Relaxed structures: amorphous SiO2/HfO2 with an oxide layer of 75% Ho and 25% Mo

Each slab has the added oxide between SiO2 below and HfO2 above. Learned potentials melted, quenched and relaxed it. DFT then relaxed only its middle, for up to 12 steps.

A slab (Hf24Ho6Mo2O111Si24), relaxed in r2SCAN:
167
Lattice="10.5 0 0 0 10.5 0 0 0 30" pbc="T T F"
O 3.506 0.895 5.436
O 6.03 0.002 5.563
O 0.724 1.404 5.587
O 8.492 1.073 5.664
O 3.828 8.836 5.875
Si 4.524 10.298 6.099
Si 2.151 1.126 6.319
Si 9.848 1.529 6.444
O 1.508 7.546 6.437
Si 7.138 0.727 6.509
O 4.62 3.964 6.548
O 7.426 4.479 6.493
O 1.972 4.996 6.645
O 9.909 5.659 6.727
O 9.697 3.078 6.85
Si 2.565 8.672 6.92
O 1.912 10.171 7.041
O 6.497 2.115 7.08
Si 0.924 6.165 7.111
O 2.488 2.455 7.215
Si 6.124 3.7 7.151
Si 3.104 3.962 7.216
Si 8.919 4.444 7.198
O 4.598 0.019 7.737
O 7.571 10.186 7.693
O 9.974 0.565 7.757
O 3.237 8.404 8.394
Si 8.942 10.105 8.575
O 6.092 4.233 8.695
O 3.309 4.565 8.681
O 0.801 6.593 8.68
O 8.658 4.427 8.817
O 9.435 8.549 8.809
Si 4.135 9.627 9.022
Si 10.413 7.564 9.648
Si 7.347 4.047 9.699
O 5.372 8.87 9.784
O 3.342 0.107 10.044
O 8.737 0.232 10.05
O 7.449 2.521 10.212
Si 3.196 4.417 10.314
O 9.403 6.698 10.526
O 1.851 3.518 10.638
O 0.798 8.471 10.65
Si 7.715 1.123 10.914
O 4.49 3.605 10.986
O 7.412 5.029 10.975
O 6.336 0.334 11.095
O 3.069 5.768 11.159
Si 5.722 9.361 11.276
O 9.909 4.282 11.402
Si 8.883 5.532 11.471
Si 3.262 0.15 11.672
Si 0.745 3.458 11.818
O 0.363 1.871 11.98
O 4.334 9.508 12.106
Si 0.888 8.882 12.229
O 3.618 1.57 12.291
O 1.92 10.137 12.323
O 8.384 1.208 12.417
Si 4.623 2.833 12.411
O 6.461 8.461 12.384
O 10.072 9.766 12.708
Si 9.965 0.875 12.887
O 8.705 6.189 12.938
O 6.056 2.467 12.991
O 1.331 7.637 13.109
O 1.26 4.079 13.239
Ho 2.655 5.98 13.194
O 3.982 3.815 13.614
Si 5.634 8.523 13.825
O 8.712 3.798 13.988
O 4.625 7.279 14.077
Si 8.688 5.389 14.328
O 9.895 1.415 14.408
Ho 7.595 2.086 14.363
O 5.116 9.827 14.642
O 7.112 8.323 14.722
O 3.546 1.666 15.18
Ho 0.204 3.374 15.187
O 10.075 5.528 15.222
O 3.104 5.247 15.421
O 7.54 5.747 15.411
Mo 3.732 3.408 15.474
O 7.552 0.333 15.914
Ho 4.104 6.954 16.197
O 5.266 3.456 16.34
Mo 7.436 9.138 16.274
Ho 4.029 10.348 16.439
O 2.136 3.216 16.554
O 8.975 8.382 16.718
O 2.736 8.549 16.666
O 9.192 3.406 16.758
O 5.71 8.58 16.878
Ho 8.848 5.63 17.041
O 4.17 1.568 18.175
O 4.155 6.93 18.401
O 0.341 7.064 18.393
O 0.434 1.847 18.471
O 7.41 1.856 18.479
O 0.425 4.4 18.536
O 7.441 4.413 18.485
O 7.515 7.049 18.506
O 7.457 9.586 18.475
O 3.916 4.192 18.595
O 4.006 9.506 18.646
O 0.468 9.578 18.586
Hf 5.692 3.001 18.741
Hf 9.185 2.961 18.744
Hf 2.082 3.119 18.68
Hf 2.133 8.334 18.678
Hf 9.266 8.326 18.917
Hf 5.742 8.232 18.987
Hf 0.505 0.489 20.034
Hf 3.969 0.471 20.033
Hf 7.449 0.496 20.04
Hf 3.955 5.62 20.031
Hf 0.476 5.717 20.05
O 2.294 1.629 20.118
Hf 7.456 5.654 20.097
O 2.242 6.837 20.092
O 9.201 1.526 20.27
O 5.672 1.622 20.277
O 9.221 6.827 20.323
O 5.724 4.264 20.447
O 5.712 6.791 20.386
O 2.168 4.321 20.472
O 9.179 4.277 20.461
O 2.212 9.577 20.46
O 5.772 9.576 20.517
O 9.175 9.558 20.508
O 0.464 0.203 22.168
O 3.96 0.201 22.172
O 7.463 0.202 22.174
O 0.466 5.451 22.164
O 3.951 5.452 22.164
O 7.455 5.451 22.16
O 0.465 2.925 22.367
O 3.962 2.924 22.365
O 7.467 2.926 22.362
O 0.459 8.177 22.359
O 3.958 8.176 22.365
O 7.46 8.175 22.357
Hf 5.713 4.041 22.646
Hf 9.216 4.04 22.649
Hf 2.213 4.042 22.652
Hf 2.209 9.293 22.653
Hf 5.71 9.293 22.656
Hf 9.211 9.293 22.652
Hf 0.459 6.707 23.749
Hf 3.956 6.703 23.75
Hf 7.458 6.705 23.745
Hf 0.465 1.454 23.756
Hf 3.964 1.456 23.756
Hf 7.465 1.458 23.756
O 2.212 0.162 24.128
O 5.713 0.163 24.129
O 9.218 0.162 24.126
O 2.209 5.413 24.126
O 5.706 5.412 24.115
O 9.209 5.415 24.116
O 2.216 2.605 24.183
O 5.716 2.605 24.175
O 9.214 2.606 24.182
O 2.205 7.855 24.179
O 5.711 7.853 24.177
O 9.206 7.855 24.176

A slab (Hf24Ho6Mo2O111Si24), relaxed in r2SCAN:
167
Lattice="10.5 0 0 0 10.5 0 0 0 30" pbc="T T F"
O 3.889 1.062 5.546
O 4.682 3.587 5.462
O 5.248 6.187 5.54
O 7.399 4.626 5.574
O 4.439 8.883 5.636
O 2.062 2.992 5.899
O 0.279 1.008 5.979
Si 5.783 4.693 5.957
Si 3.622 2.554 6.185
O 9.86 3.636 6.15
O 8.658 9.953 6.235
O 9.553 6.292 6.308
Si 5.192 7.603 6.334
Si 4.602 10.347 6.343
O 6.201 0.14 6.511
Si 0.587 2.57 6.471
Si 8.778 4.847 6.474
O 6.732 8.081 6.611
O 0.325 8.695 6.746
Si 10.162 10.208 6.776
Si 7.301 9.563 7.014
Si 10.303 7.266 7.4
O 5.727 4.439 7.55
O 4.367 7.405 7.705
O 3.867 2.398 7.805
O 4.069 10.345 7.889
O 8.222 4.952 8.021
O 1.017 6.368 8.016
O 0.714 2.523 8.086
O 10.142 0.188 8.33
O 9.318 7.638 8.644
O 7.586 9.566 8.616
Si 6.739 4.906 8.707
Si 4.22 1.172 8.831
Si 10.347 1.604 9.098
Si 4.479 6.776 9.178
O 5.991 6.195 9.323
O 8.916 2.311 9.373
O 3.215 5.781 9.352
Si 1.728 6.446 9.463
O 5.653 1.204 9.585
Si 8.474 8.616 9.596
O 6.786 3.79 9.842
O 1.926 8.033 9.914
O 3.126 1.165 10.013
O 4.434 7.876 10.386
O 0.504 1.36 10.539
Si 8.072 3.086 10.535
O 9.557 9.409 10.52
O 0.983 5.74 10.72
O 7.595 7.867 10.768
Si 3.041 8.268 11.111
Si 6.077 1.031 11.153
O 8.838 4.117 11.442
O 7.358 1.934 11.493
O 6.402 10.005 11.486
Si 3.292 0.847 11.591
O 3.152 9.731 11.76
Si 9.884 9.021 12.047
Si 0.582 1.28 12.14
O 4.755 1.364 12.074
Si 7.066 8.674 12.096
Si 1.134 6.436 12.194
O 2.59 7.201 12.261
O 10.493 7.581 12.295
O 2.15 1.555 12.475
O 0.286 10.214 12.675
O 8.474 9.178 12.886
O 10.002 2.068 12.975
O 6.122 8.02 13.197
O 1.007 5.369 13.387
Ho 8.699 3.951 13.549
O 6.478 3.823 14.083
O 8.328 5.908 14.234
Ho 9.155 0.509 14.442
O 6.976 0.722 14.491
Ho 6.257 6.106 14.589
Si 1.165 5.614 15.034
Ho 5.621 9.487 15.007
Hf 5.976 2.299 15.283
O 9.171 2.545 15.324
O 0.72 1.005 15.494
O 2.693 5.32 15.474
O 0.443 6.94 15.503
O 4.512 7.758 15.629
O 4.469 0.875 15.655
O 0.19 4.438 15.713
O 7.351 8.145 15.747
Mo 0.256 2.476 16.311
Ho 9.043 6.163 16.315
O 6.919 5.375 16.441
O 9.077 10.115 16.461
O 7.118 2.359 16.843
O 2.121 2.91 16.765
O 4.699 3.377 16.793
Hf 3.253 4.79 17.29
Mo 7.935 9.062 17.277
O 5.919 9.473 17.314
Hf 3.568 1.453 17.407
Hf 4.091 7.993 17.507
O 10.067 1.995 17.834
Hf 6.819 3.995 17.828
O 4.881 6.115 17.917
O 2.49 6.741 17.858
O 8.789 7.695 17.951
O 8.753 4.821 18.138
O 3.387 9.926 18.062
O 5.092 1.528 18.76
O 7.71 10.024 18.864
O 2.174 1.527 18.994
O 2.116 4.461 18.997
O 5.372 4.251 19.334
O 5.157 8.164 19.424
Hf 5.618 10.145 19.454
O 7.582 3.123 19.747
O 1.494 8.372 19.652
Ho 8.94 1.304 19.816
Hf 1.832 6.489 19.793
Hf 5.416 6.224 19.918
Hf 2.067 10.171 20.001
Hf 8.979 4.656 20.108
Hf 1.786 2.993 20.321
O 10.252 3.102 20.324
Hf 5.523 2.624 20.516
O 0.325 0.501 20.629
O 0.116 5.825 20.577
O 7.266 5.828 20.609
O 3.897 0.086 20.668
O 6.81 0.848 20.681
O 3.591 6.085 20.676
O 3.651 2.824 20.927
O 1.919 4.366 22.284
O 5.418 4.366 22.283
O 8.913 4.367 22.286
O 1.929 9.616 22.28
O 5.43 9.616 22.284
O 8.924 9.618 22.28
O 1.921 1.645 22.474
O 5.423 1.644 22.48
O 8.922 1.648 22.477
O 1.923 6.894 22.478
O 5.425 6.895 22.48
O 8.924 6.895 22.479
Hf 0.172 0.533 22.759
Hf 3.672 0.531 22.764
Hf 7.173 0.531 22.767
Hf 0.172 5.782 22.766
Hf 3.673 5.782 22.764
Hf 7.172 5.78 22.768
Hf 1.919 3.117 23.867
Hf 5.419 3.119 23.869
Hf 8.919 3.118 23.87
Hf 1.926 8.369 23.866
Hf 5.427 8.368 23.87
Hf 8.926 8.368 23.867
O 0.164 4.413 24.24
O 3.668 4.416 24.241
O 7.162 4.413 24.244
O 0.175 9.664 24.233
O 3.677 9.667 24.241
O 7.178 9.665 24.243
O 0.171 1.97 24.291
O 3.667 1.973 24.289
O 7.171 1.971 24.294
O 0.176 7.222 24.294
O 3.674 7.225 24.289
O 7.176 7.221 24.295

A slab (Hf24Ho6Mo2O111Si24), relaxed in r2SCAN:
167
Lattice="10.5 0 0 0 10.5 0 0 0 30" pbc="T T F"
O 6.337 0.711 5.527
O 6.951 3.549 5.457
O 4.456 2.57 5.828
O 8.089 6.135 5.783
O 9.718 8.455 5.84
Si 6.037 2.273 5.969
O 7.079 8.586 6.009
O 1.895 8.942 5.991
O 0.237 0.528 6.134
Si 7.242 4.876 6.43
Si 8.378 7.651 6.375
Si 0.393 9.435 6.433
Si 6.135 9.835 6.449
O 2.039 2.406 6.464
O 3.613 6.975 6.519
O 4.548 9.423 6.499
O 5.799 5.492 6.823
Si 3.227 8.515 6.846
Si 0.662 1.818 7.04
O 9.952 2.892 6.955
Si 3.451 2.865 7.083
O 3.433 4.455 7.366
Si 4.321 5.8 7.389
O 6.229 2.314 7.566
O 8.01 4.345 7.774
O 6.647 10.227 7.946
O 8.595 7.397 7.962
O 0.296 9.447 8.046
Si 8.977 3.139 8.238
O 2.76 8.645 8.42
O 3.767 2.085 8.501
Si 6.831 1.205 8.567
O 0.946 1.65 8.651
O 8.358 1.677 8.669
O 4.397 6.359 8.886
Si 1.286 8.733 9.108
O 0.512 7.299 9.285
Si 2.357 2.077 9.437
Si 9.351 7.349 9.391
O 9.708 3.638 9.609
O 5.954 1.394 9.898
O 2.154 3.6 9.9
O 8.842 6.005 10.128
O 8.831 8.584 10.302
O 5.017 4.073 10.378
Si 4.579 5.679 10.358
O 1.431 9.412 10.552
O 2.673 1.156 10.708
Si 9.68 4.783 10.749
Si 5.783 2.678 10.842
O 7.292 3.183 11.127
O 0.638 5.305 11.13
O 3.154 5.749 11.088
Si 2.044 4.565 11.197
O 5.545 6.591 11.294
Si 1.96 0.017 11.618
Si 8.362 8.763 11.852
O 7.259 9.899 12.06
O 9.128 4.386 12.244
O 5.244 2.11 12.254
O 0.663 0.704 12.375
O 7.811 7.31 12.397
O 2.307 3.784 12.55
Si 7.676 3.799 12.567
Si 6.435 6.549 12.644
O 9.709 9.062 12.718
O 2.905 9.967 12.787
O 6.579 4.953 12.988
Ho 4.071 3.381 13.507
Si 10.296 10.374 13.46
Ho 6.644 0.61 13.645
O 7.563 2.729 13.755
O 5.768 7.145 14.038
O 9.074 0.666 14.218
O 5.229 9.595 14.72
O 2.324 2.466 14.808
O 7.76 8.911 14.838
O 0.692 9.859 14.754
O 4.966 1.784 14.933
Ho 2.984 9.787 14.87
Si 6.269 8.397 15.023
O 9.326 4.801 15.3
O 4.438 4.516 15.381
Ho 8.53 2.584 15.67
Ho 9.287 9.73 16.059
O 0.016 1.752 16.189
O 2.946 7.959 16.232
O 0.058 7.257 16.26
Mo 1.676 2.308 16.387
Hf 5.087 2.946 16.427
O 7.643 0.777 16.485
Ho 4.566 6.31 16.532
O 6.16 7.774 16.527
O 6.892 3.777 16.564
Mo 10.117 5.581 16.621
O 0.986 4.265 16.723
O 2.425 0.647 16.804
O 3.197 3.146 17.398
O 8.784 5.569 17.847
Hf 1.893 7.695 17.886
O 3.125 6.072 18.126
O 8.376 9.308 18.161
O 0.511 9.386 18.185
O 5.81 2.29 18.309
O 8.552 2.517 18.283
O 6.146 5.892 18.252
O 5.839 9.638 18.356
Hf 7.294 0.667 18.482
O 0.673 6.039 18.452
O 1.046 2.295 18.559
Hf 7.194 4.167 18.648
Hf 6.874 7.781 18.58
Hf 1.89 0.34 18.847
Hf 2.093 4.387 18.758
O 2.983 8.985 19.001
O 3.507 0.851 19.827
O 8.536 7.488 19.842
O 8.75 0.631 19.94
Hf 9.861 2.447 19.877
Hf 9.737 9.264 19.88
Hf 9.853 5.953 20.024
Hf 4.703 9.588 19.99
Hf 4.723 2.515 20.059
O 3.381 3.897 20.056
O 8.728 4.247 20.064
O 0.705 4.208 20.336
O 5.866 7.93 20.293
O 0.675 0.513 20.404
O 6.015 0.687 20.416
O 6.16 3.902 20.362
O 0.575 7.716 20.405
O 4.774 2.417 22.069
O 10.025 2.416 22.062
O 4.774 5.916 22.07
O 10.025 5.917 22.064
O 4.775 9.415 22.069
O 10.026 9.416 22.064
O 2.052 2.411 22.264
O 7.3 2.412 22.265
O 2.052 5.912 22.262
O 7.301 5.912 22.264
O 2.054 9.412 22.261
O 7.303 9.411 22.265
Hf 0.94 0.661 22.548
Hf 0.94 4.161 22.547
Hf 0.94 7.661 22.547
Hf 6.189 0.66 22.553
Hf 6.188 4.162 22.553
Hf 6.189 7.661 22.553
Hf 8.777 2.411 23.648
Hf 8.776 5.911 23.649
Hf 3.525 2.41 23.654
Hf 3.524 5.911 23.653
Hf 3.525 9.41 23.652
Hf 8.777 9.409 23.651
O 4.821 0.663 24.025
O 10.072 0.665 24.021
O 4.821 4.163 24.027
O 10.072 4.163 24.019
O 4.82 7.664 24.027
O 10.073 7.664 24.021
O 2.38 0.661 24.075
O 7.632 0.661 24.076
O 2.38 4.162 24.075
O 7.632 4.162 24.075
O 2.379 7.661 24.074
O 7.631 7.66 24.078

A slab (Hf24Ho6Mo2O111Si24), relaxed in r2SCAN:
167
Lattice="10.5 0 0 0 10.5 0 0 0 30" pbc="T T F"
O 7.549 8.555 5.437
O 9.002 6.321 5.619
O 10.416 8.448 5.574
O 5.518 10.246 5.782
O 6.22 2.295 5.969
Si 8.935 7.883 5.978
O 3.552 1.296 6.079
O 8.865 1.651 6.162
O 2.024 6.709 6.231
O 2.268 9.375 6.19
O 0.997 1.225 6.307
O 8.237 4.099 6.428
O 0.493 4.634 6.377
Si 5.123 1.172 6.459
Si 1.264 8.144 6.478
Si 6.49 9.203 6.516
Si 9.44 5.14 6.647
Si 2.34 0.419 6.713
Si 7.66 2.62 6.681
Si 10.136 1.412 7.132
Si 1.809 5.321 7.097
O 3.163 4.462 7.4
O 5.609 8.139 7.372
O 8.773 8.165 7.587
O 7.305 10.165 7.564
O 9.89 0.076 8.01
O 0.75 8.021 8.027
O 5.156 1.197 8.097
O 9.471 5.821 8.124
O 10.246 2.674 8.161
O 2.434 0.303 8.323
O 7.465 2.416 8.285
Si 8.641 9.618 8.289
O 1.423 5.681 8.65
O 5.323 3.706 8.797
Si 4.047 4.688 8.792
O 4.529 6.225 8.803
Si 0.167 6.698 8.823
Si 5.025 7.752 8.848
Si 6.013 2.256 8.994
O 3.753 8.69 9.264
Si 3.165 10.146 9.653
Si 10.137 2.713 9.817
O 6.206 7.805 9.914
O 8.546 9.406 9.887
O 9.882 4.237 10.186
O 3.227 4.355 10.154
O 10.165 6.84 10.341
O 1.229 2.53 10.445
O 4.416 0.224 10.523
O 6.236 1.992 10.536
O 7.728 5.651 10.465
O 9.32 1.682 10.688
O 1.963 10.341 10.758
Si 9.297 5.543 10.893
Si 6.724 6.768 11.053
Si 2.422 3.585 11.295
Si 5.596 0.824 11.431
Si 8.028 9.293 11.399
Si 1.738 1.232 11.553
O 6.713 10.19 11.642
O 3.106 2.14 11.716
O 7.724 7.775 11.898
O 5.657 6.288 12.111
O 9.515 5.418 12.466
O 1.865 4.299 12.567
O 9.084 9.769 12.55
O 0.822 1.248 12.819
O 5.361 1.465 12.9
Ho 9.231 1.63 12.901
O 7.923 3.359 13.152
Si 8.792 4.603 13.68
Ho 6.348 6.864 14.033
Si 8.782 9.347 14.175
Mo 5.069 2.656 14.334
O 5.553 4.313 14.389
O 1.958 6.504 14.351
O 7.219 8.889 14.414
O 9.963 3.794 14.546
O 3.359 2.724 14.59
O 8.132 5.79 14.565
O 8.749 0.399 14.75
Ho 1.636 4.152 14.81
O 9.781 8.341 14.866
O 4.559 7.423 15.164
O 5.717 1.728 15.68
Mo 2.917 7.003 15.702
Ho 7.138 0.06 16.222
O 1.192 2.47 16.368
O 2.96 5.42 16.537
Ho 9.276 6.992 16.47
O 2.165 8.41 16.52
Ho 9.485 3.461 16.723
O 0.359 5.319 16.797
O 7.979 5.204 17.11
O 8.027 1.801 17.244
O 7.727 8.65 17.157
Hf 1.817 1.802 18.112
O 3.081 0.097 18.159
O 0.014 7.65 18.276
O 2.804 3.589 18.413
O 0.504 0.142 18.462
O 6.078 0.075 18.516
O 0.225 3.299 18.548
O 5.547 3.552 18.493
Hf 1.605 5.188 18.458
O 5.466 7.033 18.517
Hf 1.82 8.932 18.547
Hf 6.7 5.299 18.614
O 2.552 6.98 18.696
Hf 6.928 2.049 18.916
Hf 6.899 8.551 18.969
O 7.94 3.873 19.42
O 7.934 6.744 19.42
Hf 4.354 0.114 19.931
O 8.523 1.563 20.049
O 8.546 9.108 19.993
Hf 9.901 0.107 20.134
O 3.186 1.755 20.074
Hf 4.166 3.551 20.071
Hf 4.126 6.972 20.108
Hf 9.731 7.299 20.052
O 3.216 8.911 20.078
Hf 9.677 3.37 20.201
O 0.16 5.371 20.23
O 3.042 5.224 20.318
O 5.622 5.324 20.539
O 0.581 8.854 20.541
O 0.486 1.82 20.646
O 5.684 1.826 20.563
O 5.663 8.827 20.579
O 4.532 0.084 22.224
O 9.783 0.082 22.215
O 4.527 3.587 22.226
O 9.78 3.59 22.216
O 4.529 7.084 22.225
O 9.78 7.083 22.215
O 1.81 0.079 22.414
O 7.057 0.081 22.416
O 1.807 3.578 22.417
O 7.054 3.583 22.421
O 1.807 7.078 22.42
O 7.056 7.081 22.421
Hf 0.697 1.828 22.7
Hf 5.944 1.831 22.709
Hf 0.694 5.329 22.703
Hf 5.942 5.332 22.711
Hf 0.697 8.828 22.7
Hf 5.945 8.832 22.709
Hf 3.28 0.078 23.807
Hf 8.534 0.08 23.801
Hf 3.278 3.577 23.81
Hf 8.532 3.582 23.803
Hf 3.279 7.078 23.81
Hf 8.533 7.08 23.804
O 2.133 1.826 24.231
O 4.575 1.831 24.181
O 7.388 1.831 24.231
O 9.827 1.834 24.169
O 2.132 5.326 24.233
O 4.573 5.332 24.184
O 7.385 5.331 24.234
O 9.826 5.334 24.177
O 2.133 8.83 24.231
O 4.575 8.83 24.18
O 7.387 8.833 24.232
O 9.827 8.83 24.172

A slab (Hf24Ho6Mo2O111Si24), relaxed in r2SCAN:
167
Lattice="10.5 0 0 0 10.5 0 0 0 30" pbc="T T F"
O 5.884 4.93 5.407
O 6.747 2.186 5.493
O 7.482 9.965 5.559
O 4.007 6.961 5.692
O 6.456 7.503 5.705
O 4.28 2.982 5.856
O 2.08 8.963 5.899
O 2.395 1.121 5.975
O 1.597 6.34 6.029
Si 5.82 3.424 6.063
O 1.711 3.65 6.059
Si 5.43 6.338 6.135
Si 7.099 0.85 6.36
Si 2.645 7.499 6.381
O 8.898 7.745 6.418
Si 7.484 8.54 6.371
Si 2.865 2.581 6.496
O 9.919 5.189 6.479
Si 1.023 4.974 6.67
Si 1.762 10.338 6.73
O 0.201 0.15 7.059
O 5.765 0.5 7.259
Si 9.241 6.435 7.308
O 8.332 1.097 7.38
O 6.34 3.605 7.604
O 5.428 6.012 7.75
O 7.07 8.876 7.919
O 7.943 5.783 7.999
O 2.886 7.628 7.986
O 3.097 2.569 8.095
Si 9.657 0.679 8.19
O 2.472 10.2 8.174
O 1.308 4.886 8.272
Si 6.574 5.019 8.386
O 10.321 6.966 8.429
Si 6.027 9.979 8.51
Si 3.154 8.936 8.908
O 10.076 2.051 8.984
O 4.735 9.194 9.038
O 9.428 9.918 9.073
Si 0.347 5.612 9.389
Si 3.312 2.811 9.661
O 6.804 0.035 9.812
O 9.543 4.692 9.864
O 6.541 4.798 9.949
O 3.959 4.198 10.25
O 4.288 1.65 10.261
O 1.837 2.796 10.298
Si 0.47 1.982 10.387
Ho 8.495 8.645 10.354
O 2.442 8.928 10.365
O 7.861 2.412 10.511
O 1.129 5.962 10.722
O 0.811 0.477 10.764
Si 8.866 3.641 10.953
Si 7.417 0.94 11.056
O 7.226 7.06 11.174
O 10.363 8.528 11.328
Si 1.174 9.476 11.253
Si 6.808 5.561 11.357
O 10.117 2.786 11.544
O 8.479 10.426 11.712
Si 4.65 1.487 11.866
Si 4.143 4.355 11.88
O 7.989 4.564 12.027
O 6.219 1.129 12.101
Si 1.812 6.019 12.214
O 2.878 7.177 12.226
O 5.444 5.32 12.256
O 3.763 0.386 12.507
O 2.709 4.695 12.504
O 4.547 2.951 12.557
O 1.46 9.605 12.849
Ho 3.569 8.913 13.118
O 0.646 5.988 13.357
Ho 9.78 9.582 13.467
O 9.153 7.65 13.907
O 5.599 9.045 14.21
O 7.979 0.203 14.392
Si 9.997 6.387 14.412
Ho 6.921 4.498 14.803
O 2.686 7.982 14.867
O 9.01 5.229 14.983
Mo 6.412 10.339 15.094
O 5.222 1.175 15.285
O 0.374 9.256 15.454
O 4.893 4.472 15.641
O 0.118 6.748 15.965
O 7.073 2.967 16.193
Mo 1.591 8.196 16.179
O 6.963 6.112 16.325
Hf 4.936 2.728 16.671
O 6.813 9.739 16.697
Hf 8.784 6.213 17.031
O 2.682 6.696 17.087
O 2.436 9.475 17.114
Ho 4.939 6.07 17.172
O 3.083 2.689 17.315
O 5.676 4.19 18.241
O 8.994 4.656 18.165
O 5.648 1.484 18.274
Ho 7.586 2.788 18.336
O 8.568 7.846 18.25
O 5.77 7.932 18.411
O 0.691 7.921 18.513
O 8.313 0.72 18.608
O 0.669 0.961 18.684
Hf 7.339 9.406 18.703
O 1.232 4.467 18.829
Hf 2.073 2.53 19.007
Hf 2.041 6.364 18.961
Hf 1.843 9.729 19.044
O 3.96 5.908 19.332
O 3.142 0.629 19.524
O 3.005 8.214 19.757
Hf 9.736 0.904 20.144
Hf 4.946 1.192 20.1
O 8.92 2.779 20.106
O 3.697 2.99 20.141
Hf 10.032 4.466 20.133
Hf 5.123 4.422 20.189
Hf 4.898 7.789 20.153
Hf 9.802 7.81 20.184
O 8.633 9.478 20.333
O 8.909 6.107 20.396
O 5.859 9.743 20.369
O 6.242 2.741 20.626
O 0.84 2.675 20.702
O 6.035 6.191 20.727
O 0.911 6.293 20.675
O 0.662 9.688 20.666
O 4.894 0.967 22.311
O 10.143 0.97 22.308
O 4.89 4.457 22.313
O 10.139 4.457 22.319
O 4.892 7.957 22.306
O 10.141 7.956 22.308
O 2.167 0.96 22.499
O 7.417 0.964 22.507
O 2.164 4.456 22.513
O 7.415 4.461 22.516
O 2.163 7.954 22.497
O 7.414 7.962 22.504
Hf 1.047 2.707 22.799
Hf 6.299 2.711 22.8
Hf 1.047 6.205 22.798
Hf 6.299 6.21 22.795
Hf 1.052 9.708 22.786
Hf 6.302 9.712 22.794
Hf 3.633 0.957 23.89
Hf 8.887 0.961 23.893
Hf 3.635 4.455 23.895
Hf 8.883 4.46 23.902
Hf 3.632 7.955 23.885
Hf 8.883 7.96 23.891
O 2.484 2.703 24.325
O 4.923 2.709 24.27
O 7.735 2.71 24.329
O 10.175 2.707 24.272
O 2.485 6.21 24.321
O 4.923 6.209 24.262
O 7.733 6.215 24.323
O 10.174 6.212 24.269
O 2.484 9.705 24.311
O 4.923 9.708 24.257
O 7.736 9.711 24.322
O 10.175 9.712 24.253
